FrPtF6 (R-3m)

The starting structure is a guess, made by putting other elements into another crystal's structure, with its cell estimated from like compounds, by learned potentials and a fit to DFT's volumes.

Method
Structure relaxed by r2SCAN in our DFT code. Relaxed separately: PBEsol (our DFT code), the machine-learned potential PET-MAD-S 1.6 and r2SCAN-L (VASP).

Computing times, on virtual CPUs of a shared AMD EPYC server
Method | k-points | One run
r2SCAN (our DFT code) | 8×8×8 | 56 s on 1 CPU
PBEsol (our DFT code) | 8×8×8 | 37 s on 1 CPU
SCAN (VASP) | 8×8×8 | not given
r2SCAN-L (VASP) | 8×8×8 | not given
HSE03 (our DFT code) | 7×7×7 | 50 s on 8 CPUs
HSE06 (our DFT code) | 7×7×7 | 44 s on 8 CPUs
PET-MAD-S 1.6 | n/a | under 1 s on 1 CPU
One run is the wall time to compute the 8-atom cell from scratch, at fixed geometry with those k-points, plus any analysis of its bands, orbitals and charges, which differs between methods.

r2SCAN-L is an orbital-free form of r2SCAN, which takes the density's Laplacian in place of the kinetic energy density. The density of states is a broadened average over interpolated bands, and can be 20% or more from the value at the Fermi level itself.

Properties
Property | r2SCAN | PBEsol | PET-MAD-S 1.6 | r2SCAN-L
Formation energy (eV/atom) | −1.910 | −1.759 | −1.990 | −1.813
Volume per atom (Å³) | 19.04 | 19.32 | 18.47 | 18.31
Bulk modulus (GPa) | n/a | 10 | n/a | n/a
Density of states at E_F (states/eV per atom) | 1.65 | 1.64 | n/a | 1.55
Shear modulus (GPa) | n/a | 3 | n/a | n/a
Debye temperature from elasticity (K) | n/a | 97 | n/a | n/a

It has no band gap in r2SCAN, and the states at the Fermi level are mainly F p and Pt d. In VASP, PBEsol gives a volume per atom of 18.81 Å³ (while in our DFT code it gives 19.32 Å³).

Stability
At 0 K, r2SCAN finds no imaginary vibration at the zone centre, though the hybrid HSE03 in our DFT code finds it unstable, with imaginary vibration at the zone centre (down to 367i cm⁻¹).

Structure
The crystal is trigonal (R-3m). Its primitive cell in POSCAR format:
FrPtF6
1.0
-2.8851 1.6657 5.2822
0 -3.3315 5.2822
2.8851 1.6657 5.2822
F Pt Fr
6 1 1
Direct
0.5862 0.1203 0.5862
0.4138 0.8797 0.4138
0.5862 0.5862 0.1203
0.4138 0.4138 0.8797
0.1203 0.5862 0.5862
0.8797 0.4138 0.4138
0.5 0.5 0.5
0 0 0